Relaxed structures from a DFT study of an adlayer of CH3CH(CH3)O on Al-terminated Al3Ti(110)

They can include metastable forms and reference structures, such as a clean host or a free molecule. Learned potentials proposed many of the starting structures, and made any amorphous part.

A slab (Al66C15H35O5Ti18), relaxed in rev-vdW-DF2 with the first 48 atoms held:
139
Lattice="10.842 0 0 -2.7105 12.9145 0 0 0 27.5" pbc="T T F"
Al 1.355 2.152 6
Al 4.066 2.152 6
Al 6.776 2.152 6
Al 9.487 2.152 6
Al -1.355 6.457 6
Al 1.355 6.457 6
Al 4.066 6.457 6
Al 6.776 6.457 6
Al -1.355 10.762 6
Al 1.355 10.762 6
Al 4.066 10.762 6
Al 6.776 10.762 6
Al 0 0 7.355
Ti 2.711 0 7.355
Al 5.421 0 7.355
Ti 8.132 0 7.355
Ti 0 4.305 7.355
Al 2.71 4.305 7.355
Ti 5.421 4.305 7.355
Al 8.132 4.305 7.355
Al 0 8.61 7.355
Ti 2.711 8.61 7.355
Al 5.421 8.61 7.355
Ti 8.131 8.61 7.355
Al 1.355 2.152 8.71
Al 4.066 2.152 8.71
Al 6.776 2.152 8.71
Al 9.487 2.152 8.71
Al -1.355 6.457 8.71
Al 1.355 6.457 8.71
Al 4.066 6.457 8.71
Al 6.776 6.457 8.71
Al -1.355 10.762 8.71
Al 1.355 10.762 8.71
Al 4.066 10.762 8.71
Al 6.776 10.762 8.71
Ti 0 0 10.066
Al 2.711 0 10.066
Ti 5.421 0 10.066
Al 8.132 0 10.066
Al 0 4.305 10.066
Ti 2.71 4.305 10.066
Al 5.421 4.305 10.066
Ti 8.132 4.305 10.066
Ti 0 8.61 10.066
Al 2.711 8.61 10.066
Ti 5.421 8.61 10.066
Al 8.131 8.61 10.066
Al 1.359 2.161 11.428
Al 4.061 2.166 11.404
Al 6.781 2.154 11.41
Al 9.486 2.151 11.424
Al -1.352 6.443 11.411
Al 6.776 6.444 11.415
Al 1.365 6.463 11.42
Al 4.058 6.466 11.423
Al -1.368 10.765 11.412
Al 1.348 10.771 11.414
Al 4.075 10.769 11.41
Al 6.794 10.763 11.41
Ti 5.423 4.323 12.741
Ti 8.134 8.583 12.703
Ti 2.711 8.656 12.732
Ti 0.012 12.912 12.72
Ti 5.421 12.896 12.709
Ti -0.002 4.303 12.758
Al 2.713 4.333 12.827
Al 8.133 4.285 12.821
Al 0.003 0.02 12.918
Al 5.429 0.022 12.988
Al 5.433 8.622 13.045
Al -0.008 8.628 13.053
Al 1.322 2.231 14.127
Al 4.114 2.216 14.054
Al 6.726 2.247 14.072
Al 9.519 2.209 14.116
Al 1.295 6.376 14.09
Al 4.117 6.382 14.103
Al 6.777 6.432 14.124
Al 9.487 6.425 14.114
Al -1.293 10.846 14.09
Al 1.37 10.803 14.074
Al 4.061 10.792 14.064
Al 6.736 10.821 14.092
O 8.086 2.014 15.394
O 2.763 2.114 15.37
O 2.691 6.605 15.382
O 8.15 10.702 15.392
O 8.143 6.277 15.486
H 2.698 8.616 15.923
H 7.602 0.101 16.044
H 7.965 4.287 16.062
H 8.454 8.786 16.151
C 2.666 7.633 16.432
H 10.004 0.463 16.502
C 7.924 1.061 16.494
C 8.108 5.268 16.548
H 6.087 9.443 16.549
C 8.225 9.796 16.541
H 4.363 3.861 16.6
H -0.576 5.06 16.619
H 0.5 7.65 16.557
H 4.809 7.543 16.698
C 2.955 2.223 16.81
H 5.913 1.773 16.869
H 2.682 4.367 16.88
H 5.987 5.526 16.884
H -0.534 10.298 16.909
H 3.729 1.475 17.066
H 1.334 0.854 17.227
C 9.252 0.872 17.194
H 0.876 2.583 17.246
C 3.443 3.62 17.155
C 1.374 7.517 17.216
C 6.879 9.769 17.24
C 9.426 5.271 17.299
C 3.894 7.481 17.305
C 6.841 1.573 17.427
C 1.664 1.863 17.514
C 6.927 5.566 17.453
C -1.493 10.263 17.451
H 9.614 1.832 17.593
H 6.618 10.768 17.623
H 1.301 6.533 17.705
H -1.248 6.245 17.784
H 3.887 6.516 17.834
H -1.707 11.27 17.844
H 7.156 2.504 17.922
H 7.027 6.569 17.899
H 9.14 0.169 18.035
H 1.336 8.299 17.99
H 3.927 8.292 18.05
H 9.414 4.493 18.08
H 6.905 9.065 18.087
H 6.62 0.819 18.199
H 3.653 3.698 18.234
H 6.865 4.827 18.267
H -1.38 9.571 18.301
H 1.803 1.89 18.606

A slab (Al66C18H42O6Ti18), relaxed in rev-vdW-DF2 with the first 48 atoms held:
150
Lattice="10.842 0 0 -2.7105 12.9145 0 0 0 27.5" pbc="T T F"
Al 1.355 2.152 6
Al 4.066 2.152 6
Al 6.776 2.152 6
Al 9.487 2.152 6
Al -1.355 6.457 6
Al 1.355 6.457 6
Al 4.066 6.457 6
Al 6.776 6.457 6
Al -1.355 10.762 6
Al 1.355 10.762 6
Al 4.066 10.762 6
Al 6.776 10.762 6
Al 0 0 7.355
Ti 2.711 0 7.355
Al 5.421 0 7.355
Ti 8.132 0 7.355
Ti 0 4.305 7.355
Al 2.71 4.305 7.355
Ti 5.421 4.305 7.355
Al 8.132 4.305 7.355
Al 0 8.61 7.355
Ti 2.711 8.61 7.355
Al 5.421 8.61 7.355
Ti 8.131 8.61 7.355
Al 1.355 2.152 8.71
Al 4.066 2.152 8.71
Al 6.776 2.152 8.71
Al 9.487 2.152 8.71
Al -1.355 6.457 8.71
Al 1.355 6.457 8.71
Al 4.066 6.457 8.71
Al 6.776 6.457 8.71
Al -1.355 10.762 8.71
Al 1.355 10.762 8.71
Al 4.066 10.762 8.71
Al 6.776 10.762 8.71
Ti 0 0 10.066
Al 2.711 0 10.066
Ti 5.421 0 10.066
Al 8.132 0 10.066
Al 0 4.305 10.066
Ti 2.71 4.305 10.066
Al 5.421 4.305 10.066
Ti 8.132 4.305 10.066
Ti 0 8.61 10.066
Al 2.711 8.61 10.066
Ti 5.421 8.61 10.066
Al 8.131 8.61 10.066
Al 1.358 2.162 11.428
Al 4.059 2.166 11.399
Al 6.782 2.157 11.406
Al 9.484 2.154 11.42
Al 6.781 6.442 11.418
Al 9.486 6.44 11.411
Al 1.363 6.457 11.421
Al 4.062 6.462 11.419
Al -1.373 10.766 11.416
Al 1.348 10.781 11.405
Al 4.068 10.78 11.417
Al 6.787 10.765 11.416
Ti 2.706 0.003 12.713
Ti 8.124 -0.001 12.709
Ti 5.43 4.302 12.744
Ti 2.706 8.638 12.704
Ti 8.129 8.593 12.738
Ti 0.004 4.297 12.755
Al 2.717 4.318 12.828
Al 8.139 4.291 12.814
Al 5.419 0.009 12.903
Al 10.835 0.019 12.941
Al 5.403 8.601 13.049
Al 0.008 8.597 13.051
Al 6.654 10.845 14.05
Al 1.341 2.224 14.148
Al 4.107 2.19 14.064
Al 6.746 2.236 14.078
Al 9.521 2.225 14.117
Al -1.343 6.394 14.105
Al 1.304 6.368 14.089
Al 4.137 6.361 14.085
Al 6.788 6.415 14.125
Al -1.281 10.829 14.059
Al 1.337 10.783 14.104
Al 4.029 10.777 14.138
O 8.093 10.352 15.185
O 2.787 2.134 15.422
O 8.106 2.185 15.433
O 2.727 6.612 15.354
O 8.163 6.292 15.486
O 2.636 10.876 15.519
H 2.648 8.605 15.955
H 7.928 4.349 16.172
H -1.38 8.31 16.228
H 7.748 0.356 16.325
H 2.899 12.768 16.309
C 2.727 7.612 16.431
H 4.348 4.053 16.464
H 4.89 7.718 16.54
H 7.125 9.099 16.497
C 7.961 9.824 16.541
C 7.999 1.386 16.643
H -0.56 5.04 16.623
C 8.13 5.345 16.602
H 0.497 12.147 16.59
H 10.116 0.965 16.708
H 0.597 7.424 16.715
C 2.636 11.756 16.675
C 3.026 2.373 16.839
H 2.657 4.5 16.772
H 5.958 2.07 16.939
C -1.608 9.114 16.939
H 6.036 5.674 17
H -0.765 9.822 16.955
H 3.848 1.689 17.12
C 3.459 3.809 17.068
H 6.735 11.511 17.122
C 4.029 7.519 17.2
H 4.647 11.1 17.159
C 9.471 5.321 17.314
C 1.518 7.38 17.313
C 1.255 11.797 17.308
H 1.478 0.978 17.427
C 9.332 1.382 17.357
H 0.963 2.688 17.359
C 6.89 1.957 17.514
C 6.997 5.749 17.526
C 7.617 10.964 17.482
H -2.382 11.671 17.548
C 1.787 2.013 17.631
H 9.616 2.408 17.634
H 4.144 6.522 17.648
H 0.975 10.792 17.662
C 3.68 11.254 17.66
H -1.142 6.303 17.754
H 1.57 6.398 17.808
H 7.174 2.947 17.898
H 7.131 6.788 17.869
H -1.715 8.679 17.945
H 4.046 8.263 18.011
H 3.701 3.97 18.133
H 9.443 4.584 18.133
H 1.458 8.161 18.088
H 3.358 10.294 18.088
H 1.255 12.475 18.177
H 9.28 0.775 18.274
H 6.694 1.298 18.373
H 6.956 5.096 18.412
H 7.402 10.58 18.492
H 3.821 11.967 18.486
H 1.978 2.116 18.71

A slab (Al66C18H42O6Ti18), relaxed in rev-vdW-DF2 with the first 48 atoms held:
150
Lattice="10.842 0 0 -2.7105 12.9145 0 0 0 27.5" pbc="T T F"
Al 1.355 2.152 6
Al 4.066 2.152 6
Al 6.776 2.152 6
Al 9.487 2.152 6
Al -1.355 6.457 6
Al 1.355 6.457 6
Al 4.066 6.457 6
Al 6.776 6.457 6
Al -1.355 10.762 6
Al 1.355 10.762 6
Al 4.066 10.762 6
Al 6.776 10.762 6
Al 0 0 7.355
Ti 2.711 0 7.355
Al 5.421 0 7.355
Ti 8.132 0 7.355
Ti 0 4.305 7.355
Al 2.71 4.305 7.355
Ti 5.421 4.305 7.355
Al 8.132 4.305 7.355
Al 0 8.61 7.355
Ti 2.711 8.61 7.355
Al 5.421 8.61 7.355
Ti 8.131 8.61 7.355
Al 1.355 2.152 8.71
Al 4.066 2.152 8.71
Al 6.776 2.152 8.71
Al 9.487 2.152 8.71
Al -1.355 6.457 8.71
Al 1.355 6.457 8.71
Al 4.066 6.457 8.71
Al 6.776 6.457 8.71
Al -1.355 10.762 8.71
Al 1.355 10.762 8.71
Al 4.066 10.762 8.71
Al 6.776 10.762 8.71
Ti 0 0 10.066
Al 2.711 0 10.066
Ti 5.421 0 10.066
Al 8.132 0 10.066
Al 0 4.305 10.066
Ti 2.71 4.305 10.066
Al 5.421 4.305 10.066
Ti 8.132 4.305 10.066
Ti 0 8.61 10.066
Al 2.711 8.61 10.066
Ti 5.421 8.61 10.066
Al 8.131 8.61 10.066
Al 1.348 2.146 11.423
Al 4.066 2.136 11.417
Al 6.773 2.14 11.405
Al 9.492 2.152 11.398
Al 1.357 6.438 11.403
Al 4.066 6.433 11.418
Al 6.788 6.447 11.424
Al 9.479 6.454 11.409
Al -1.356 10.783 11.417
Al 1.36 10.764 11.425
Al 4.058 10.762 11.417
Al 6.777 10.78 11.411
Ti 8.128 0.014 12.748
Ti 0.006 4.309 12.712
Ti 5.419 4.291 12.713
Ti 2.713 8.585 12.707
Ti 8.131 8.632 12.726
Al -0.003 0.016 12.816
Ti 2.708 0.019 12.763
Al 2.711 12.901 12.824
Al 2.71 4.284 12.896
Al 8.136 4.302 12.889
Al 0.004 8.635 13.07
Al 5.416 8.611 13.087
Al 1.396 2.094 14.132
Al 4.072 2.121 14.134
Al 9.431 2.086 14.051
Al 6.781 2.155 14.1
Al -1.283 6.396 14.068
Al 4.078 6.397 14.133
Al 6.714 6.381 14.105
Al 1.353 6.455 14.089
Al -1.353 10.819 14.117
Al 6.762 10.815 14.1
Al 1.3 10.871 14.098
Al 4.12 10.854 14.08
O 8.16 6.534 15.344
O -0.063 2.269 15.383
O 2.72 10.638 15.379
O 5.46 2.012 15.482
O 2.688 6.313 15.48
O 8.109 10.898 15.47
H 2.589 8.621 15.887
H -2.645 12.844 16.136
H 5.897 0.093 16.155
H 1.917 4.533 16.165
H 4.41 4.443 16.426
C 2.696 9.589 16.407
H 8.837 3.706 16.511
H 4.857 9.436 16.497
H 3.5 0.548 16.581
C 5.596 1.066 16.589
C 2.463 5.399 16.589
H -1.347 8.45 16.609
C 8.105 11.84 16.584
H 0.565 9.757 16.713
H 5.94 11.949 16.685
C -0.346 2.34 16.809
H -0.431 4.483 16.794
C 8.27 6.678 16.788
H 7.763 8.779 16.8
H -0.604 11.694 16.914
H 9.823 1.494 17.037
H 7.634 1.671 16.976
C 9.771 3.641 17.092
H 6.77 5.151 17.141
H 9.114 6.044 17.101
H 6.152 6.826 17.139
C 8.581 8.121 17.126
C 3.776 4.932 17.182
H 0.698 6.536 17.162
C 4.002 9.6 17.174
C 4.261 0.914 17.288
H 1.484 1.297 17.314
C 1.494 9.822 17.299
C 6.795 11.726 17.343
C 6.996 6.185 17.441
C 6.684 1.572 17.52
H 1.584 3.06 17.48
C -1.539 11.566 17.477
C 0.928 2.191 17.616
H 4.32 5.788 17.608
C 1.602 6.109 17.624
H 3.93 1.88 17.698
H 4.141 10.559 17.697
H 6.675 10.711 17.75
H 1.545 10.817 17.766
H 6.41 2.556 17.935
H 4.003 8.791 17.923
H -1.575 10.543 17.874
H 3.59 4.214 17.997
H 4.342 0.194 18.118
H 2.173 6.928 18.087
H 1.447 9.064 18.094
H 9.526 3.729 18.163
H 8.729 8.235 18.213
H 6.777 12.437 18.185
H -1.527 12.263 18.329
H 6.837 0.867 18.353
H 1.292 5.413 18.42
H 7.085 6.224 18.538
H 0.688 2.107 18.689

A slab (Al66C18H42O6Ti18), relaxed in rev-vdW-DF2 with the first 48 atoms held:
150
Lattice="10.842 0 0 -2.7105 12.9145 0 0 0 27.5" pbc="T T F"
Al 1.355 2.152 6
Al 4.066 2.152 6
Al 6.776 2.152 6
Al 9.487 2.152 6
Al -1.355 6.457 6
Al 1.355 6.457 6
Al 4.066 6.457 6
Al 6.776 6.457 6
Al -1.355 10.762 6
Al 1.355 10.762 6
Al 4.066 10.762 6
Al 6.776 10.762 6
Al 0 0 7.355
Ti 2.711 0 7.355
Al 5.421 0 7.355
Ti 8.132 0 7.355
Ti 0 4.305 7.355
Al 2.71 4.305 7.355
Ti 5.421 4.305 7.355
Al 8.132 4.305 7.355
Al 0 8.61 7.355
Ti 2.711 8.61 7.355
Al 5.421 8.61 7.355
Ti 8.131 8.61 7.355
Al 1.355 2.152 8.71
Al 4.066 2.152 8.71
Al 6.776 2.152 8.71
Al 9.487 2.152 8.71
Al -1.355 6.457 8.71
Al 1.355 6.457 8.71
Al 4.066 6.457 8.71
Al 6.776 6.457 8.71
Al -1.355 10.762 8.71
Al 1.355 10.762 8.71
Al 4.066 10.762 8.71
Al 6.776 10.762 8.71
Ti 0 0 10.066
Al 2.711 0 10.066
Ti 5.421 0 10.066
Al 8.132 0 10.066
Al 0 4.305 10.066
Ti 2.71 4.305 10.066
Al 5.421 4.305 10.066
Ti 8.132 4.305 10.066
Ti 0 8.61 10.066
Al 2.711 8.61 10.066
Ti 5.421 8.61 10.066
Al 8.131 8.61 10.066
Al 1.359 2.161 11.425
Al 4.061 2.163 11.399
Al 6.783 2.154 11.406
Al 9.486 2.153 11.419
Al -1.352 6.439 11.41
Al 6.776 6.44 11.413
Al 1.366 6.458 11.418
Al 4.059 6.462 11.42
Al -1.37 10.768 11.417
Al 1.353 10.784 11.406
Al 4.065 10.781 11.418
Al 6.784 10.767 11.423
Ti 5.431 4.303 12.744
Ti 2.706 8.647 12.715
Ti 8.128 8.575 12.709
Ti -0.004 12.911 12.713
Ti 5.417 12.906 12.707
Ti 0.007 4.3 12.751
Al 2.719 4.319 12.825
Al 8.143 4.291 12.811
Al -0.004 0.02 12.927
Al 5.421 0.015 12.896
Al -0.01 8.613 13.086
Al 5.421 8.624 13.085
Al 1.343 2.221 14.131
Al 4.12 2.196 14.059
Al 6.756 2.246 14.074
Al 9.541 2.224 14.105
Al 1.298 6.369 14.079
Al 4.132 6.371 14.086
Al 6.784 6.413 14.118
Al 9.495 6.402 14.111
Al -1.33 10.839 14.096
Al 1.326 10.802 14.111
Al 4.041 10.807 14.146
Al 6.706 10.86 14.104
O 2.787 2.105 15.396
O 8.138 2.127 15.409
O 2.709 6.597 15.352
O 8.105 10.664 15.408
O 8.155 6.27 15.485
O 2.634 10.906 15.521
H 8.013 8.632 15.875
H 2.67 8.579 15.991
H 7.937 4.301 16.101
H 7.552 0.306 16.17
H 2.782 12.808 16.331
C 2.692 7.574 16.448
C 8.068 9.595 16.414
H 10.007 0.456 16.452
H 4.295 4.021 16.507
C 7.987 1.244 16.559
H -0.572 5.022 16.602
C 8.116 5.284 16.567
H 0.539 7.463 16.645
H 4.847 7.571 16.646
H -0.622 9.525 16.587
H 5.921 9.71 16.647
H 0.423 12.015 16.602
C 2.583 11.777 16.686
C 3.003 2.307 16.822
H 2.59 4.427 16.797
H 6.012 5.592 16.935
H 3.837 1.633 17.094
H 6.107 2.219 17.058
C 3.402 3.746 17.091
C 9.335 0.943 17.177
C -1.505 9.64 17.235
H 4.649 11.376 17.224
H 1.455 0.875 17.327
H 0.933 2.585 17.321
C 9.447 5.26 17.295
C 1.438 7.366 17.273
C 3.954 7.416 17.27
C 6.829 9.77 17.266
C 1.206 11.725 17.32
H 9.802 1.871 17.535
C 6.962 5.636 17.486
C 1.757 1.902 17.58
C 7.042 1.906 17.55
H 1.435 6.368 17.739
H 4.003 6.413 17.72
H 0.997 10.708 17.681
C 3.649 11.331 17.671
H -1.193 6.232 17.77
H -1.428 10.598 17.774
H 6.849 10.746 17.776
H 7.089 6.652 17.892
H 9.211 0.267 18.038
H 7.514 2.798 17.986
H -1.501 8.82 17.969
H 6.773 8.978 18.029
H 3.455 10.293 17.981
H 9.43 4.489 18.083
H 1.38 8.124 18.07
H 3.976 8.159 18.082
H 3.623 3.888 18.162
H 1.16 12.411 18.182
H 6.901 4.932 18.329
H 6.792 1.217 18.37
H 3.639 11.963 18.572
H 1.929 1.964 18.666

A slab (Al66C18H42O6Ti18), relaxed in rev-vdW-DF2 with the first 48 atoms held:
150
Lattice="10.842 0 0 -2.7105 12.9145 0 0 0 27.5" pbc="T T F"
Al 1.355 2.152 6
Al 4.066 2.152 6
Al 6.776 2.152 6
Al 9.487 2.152 6
Al -1.355 6.457 6
Al 1.355 6.457 6
Al 4.066 6.457 6
Al 6.776 6.457 6
Al -1.355 10.762 6
Al 1.355 10.762 6
Al 4.066 10.762 6
Al 6.776 10.762 6
Al 0 0 7.355
Ti 2.711 0 7.355
Al 5.421 0 7.355
Ti 8.132 0 7.355
Ti 0 4.305 7.355
Al 2.71 4.305 7.355
Ti 5.421 4.305 7.355
Al 8.132 4.305 7.355
Al 0 8.61 7.355
Ti 2.711 8.61 7.355
Al 5.421 8.61 7.355
Ti 8.131 8.61 7.355
Al 1.355 2.152 8.71
Al 4.066 2.152 8.71
Al 6.776 2.152 8.71
Al 9.487 2.152 8.71
Al -1.355 6.457 8.71
Al 1.355 6.457 8.71
Al 4.066 6.457 8.71
Al 6.776 6.457 8.71
Al -1.355 10.762 8.71
Al 1.355 10.762 8.71
Al 4.066 10.762 8.71
Al 6.776 10.762 8.71
Ti 0 0 10.066
Al 2.711 0 10.066
Ti 5.421 0 10.066
Al 8.132 0 10.066
Al 0 4.305 10.066
Ti 2.71 4.305 10.066
Al 5.421 4.305 10.066
Ti 8.132 4.305 10.066
Ti 0 8.61 10.066
Al 2.711 8.61 10.066
Ti 5.421 8.61 10.066
Al 8.131 8.61 10.066
Al 1.349 2.148 11.428
Al 4.066 2.134 11.416
Al 6.775 2.138 11.405
Al 9.494 2.154 11.402
Al 1.354 6.438 11.417
Al 4.068 6.434 11.402
Al 6.795 6.451 11.4
Al 9.481 6.457 11.417
Al -1.357 10.78 11.418
Al 1.359 10.759 11.425
Al 4.059 10.76 11.42
Al 6.778 10.783 11.412
Ti 8.129 0.011 12.749
Ti 0.011 4.315 12.725
Ti 5.424 4.291 12.704
Ti 2.711 8.579 12.708
Ti 8.133 8.634 12.732
Ti 2.704 0.011 12.765
Al 10.838 0.01 12.825
Al 2.708 12.895 12.82
Al 2.718 4.29 12.9
Al 8.142 4.307 12.899
Al 0.011 8.62 13.065
Al 5.413 8.627 13.058
Al 6.702 6.385 14.032
Al 1.402 2.094 14.13
Al 4.072 2.111 14.129
Al 9.429 2.082 14.055
Al 6.783 2.155 14.093
Al -1.273 6.4 14.086
Al 1.39 6.445 14.142
Al 4.087 6.43 14.095
Al -1.368 10.798 14.127
Al 6.76 10.817 14.111
Al 1.289 10.862 14.097
Al 4.114 10.861 14.086
O 8.097 6.714 15.275
O -0.057 2.309 15.372
O 2.702 10.649 15.377
O 5.461 1.998 15.469
O 2.809 6.301 15.515
O 8.098 10.884 15.504
H 2.828 8.648 15.948
H -2.541 12.838 16.137
H 6.003 0.116 16.163
H 2.227 4.47 16.249
H 4.732 4.451 16.176
C 2.729 9.633 16.436
H 3.565 0.417 16.529
H 8.922 3.874 16.488
H 0.573 9.515 16.54
C 5.627 1.068 16.584
C 2.789 5.351 16.617
H 5.879 7.469 16.564
H 7.027 8.833 16.568
C 8.132 11.85 16.6
C 7.979 6.911 16.716
H 4.857 9.85 16.72
H 5.974 12.096 16.67
C -0.327 2.433 16.799
H -0.313 4.589 16.755
H -1.393 8.474 16.79
H 9.801 1.627 17.045
H 7.609 1.82 17.012
C 4.19 4.914 17.014
H -0.715 6.836 16.958
C 6.817 7.844 17.002
H -0.601 11.548 16.962
C 9.856 3.776 17.065
H 7.788 5.915 17.159
C -1.56 7.481 17.234
C 1.43 9.685 17.21
C 4.288 0.825 17.252
H 1.443 1.295 17.325
C 3.934 9.886 17.316
C 6.809 11.847 17.344
H 1.647 3.054 17.447
H 4.77 5.774 17.384
C 6.657 1.651 17.538
H 1.089 6.379 17.498
C -1.55 11.501 17.514
C 0.941 2.228 17.606
H 3.886 1.764 17.664
H 1.31 10.662 17.701
H 4.126 4.175 17.829
C 2.069 5.988 17.795
H 3.866 10.875 17.798
H 6.624 10.861 17.796
H 6.307 2.613 17.945
H -1.674 10.484 17.917
H 1.416 8.902 17.984
H 4.401 0.105 18.079
H 9.621 3.887 18.136
H 6.674 7.95 18.09
H 4.003 9.116 18.101
H 2.668 6.822 18.192
H 6.832 12.592 18.156
H -1.582 7.578 18.331
H 6.845 0.958 18.374
H -1.494 12.201 18.361
H 1.92 5.256 18.605
H 0.7 2.186 18.68

A slab (Al66C21H49O7Ti18), relaxed in rev-vdW-DF2 with the first 48 atoms held:
161
Lattice="10.842 0 0 -2.7105 12.9145 0 0 0 27.5" pbc="T T F"
Al 1.355 2.152 6
Al 4.066 2.152 6
Al 6.776 2.152 6
Al 9.487 2.152 6
Al -1.355 6.457 6
Al 1.355 6.457 6
Al 4.066 6.457 6
Al 6.776 6.457 6
Al -1.355 10.762 6
Al 1.355 10.762 6
Al 4.066 10.762 6
Al 6.776 10.762 6
Al 0 0 7.355
Ti 2.711 0 7.355
Al 5.421 0 7.355
Ti 8.132 0 7.355
Ti 0 4.305 7.355
Al 2.71 4.305 7.355
Ti 5.421 4.305 7.355
Al 8.132 4.305 7.355
Al 0 8.61 7.355
Ti 2.711 8.61 7.355
Al 5.421 8.61 7.355
Ti 8.131 8.61 7.355
Al 1.355 2.152 8.71
Al 4.066 2.152 8.71
Al 6.776 2.152 8.71
Al 9.487 2.152 8.71
Al -1.355 6.457 8.71
Al 1.355 6.457 8.71
Al 4.066 6.457 8.71
Al 6.776 6.457 8.71
Al -1.355 10.762 8.71
Al 1.355 10.762 8.71
Al 4.066 10.762 8.71
Al 6.776 10.762 8.71
Ti 0 0 10.066
Al 2.711 0 10.066
Ti 5.421 0 10.066
Al 8.132 0 10.066
Al 0 4.305 10.066
Ti 2.71 4.305 10.066
Al 5.421 4.305 10.066
Ti 8.132 4.305 10.066
Ti 0 8.61 10.066
Al 2.711 8.61 10.066
Ti 5.421 8.61 10.066
Al 8.131 8.61 10.066
Al 9.505 2.136 11.383
Al 4.043 2.171 11.412
Al 6.773 6.434 11.427
Al 9.473 6.431 11.402
Al 1.363 6.455 11.395
Al 4.056 6.454 11.417
Al -1.36 10.763 11.404
Al 1.365 10.797 11.415
Al 4.07 10.784 11.411
Al 6.791 10.758 11.384
Al 1.352 2.151 11.452
Al 6.771 2.156 11.465
Ti 2.712 0.017 12.715
Ti -0.007 4.291 12.716
Ti 2.708 8.62 12.708
Ti 8.128 8.62 12.721
Ti 8.127 0.036 12.75
Ti 5.414 4.265 12.773
Al 8.126 12.888 12.833
Al 5.422 0.065 12.934
Al 8.133 4.248 12.915
Al 2.692 4.309 12.859
Al 0.006 8.627 13.008
Al 5.411 8.58 12.996
Al 1.269 6.413 14.02
Al 6.654 10.789 13.982
Al -1.241 10.867 14.029
Al 9.472 2.123 14.083
Al 4.074 2.165 14.132
Al 4.17 6.355 14.051
Al 6.777 6.407 14.118
Al -1.344 6.456 14.068
Al 1.357 10.789 14.106
Al 4.054 10.79 14.092
Al 1.346 2.104 14.318
Al 6.792 2.239 14.475
O 8.137 10.243 15.055
O 2.73 6.863 15.175
O 8.167 6.4 15.443
O -0.135 1.955 15.535
O 2.699 10.839 15.474
O 2.785 2.246 15.569
H 7.223 12.254 15.889
H 2.121 4.938 16.043
H 3.2 8.67 16.043
H 8.52 8.505 16.093
O 7.145 2.317 16.247
H -0.886 4.451 16.177
H 0.75 8.227 16.312
H 6.109 8.924 16.294
C 8.189 9.524 16.341
H 8.636 0.466 16.366
C 2.847 7.687 16.388
H 3.347 12.554 16.421
H 7.577 4.724 16.498
H 0.832 12.535 16.538
C 9.618 0.059 16.648
H 0.913 3.77 16.591
H 3.939 3.546 16.658
C 8.205 5.608 16.676
H -0.656 10.203 16.735
C 2.812 11.627 16.697
C -0.209 1.169 16.773
C 2.947 3.084 16.765
C 1.904 4.178 16.797
H 4.818 6.893 16.767
H 0.798 0.732 16.905
C 9.621 5.168 16.938
H -0.551 6.04 16.92
C 6.801 9.491 16.937
H 5.303 1.801 16.994
C 1.486 7.842 17.037
H 6.428 10.513 17.05
C -1.631 10.184 17.242
C 1.441 11.952 17.247
H 5.655 4.34 17.252
C 3.881 7.073 17.316
H 4.555 10.478 17.279
C 6.259 2.232 17.352
H 1.134 6.882 17.438
H 0.916 11.019 17.492
H -1.911 11.217 17.497
H 6.813 12.459 17.617
H 3.54 6.117 17.736
H 6.664 6.796 17.661
C 3.614 10.829 17.713
H 9.278 2.495 17.765
H 1.881 4.66 17.787
C 7.685 6.44 17.835
H 9.697 4.698 17.928
H 1.545 8.552 17.876
H 6.817 9.028 17.933
H 7.214 0.392 18.046
C 10.262 2.049 17.957
C 2.916 2.244 18.036
C 5.986 3.594 17.989
H 8.344 7.304 18.003
H 3.04 9.955 18.049
H 3.739 1.527 18.07
H 1.978 1.687 18.134
H 4.099 7.763 18.146
H 0.144 2.843 18.157
H -1.519 9.609 18.175
H 1.546 12.52 18.182
C 6.809 1.321 18.455
H 6.909 3.956 18.462
H 3.842 11.437 18.6
H 5.224 3.51 18.779
H 7.684 5.844 18.759
H 10.189 1.422 18.861
H 3.004 2.907 18.911
H 7.616 1.824 19.006
H 6.015 1.075 19.18
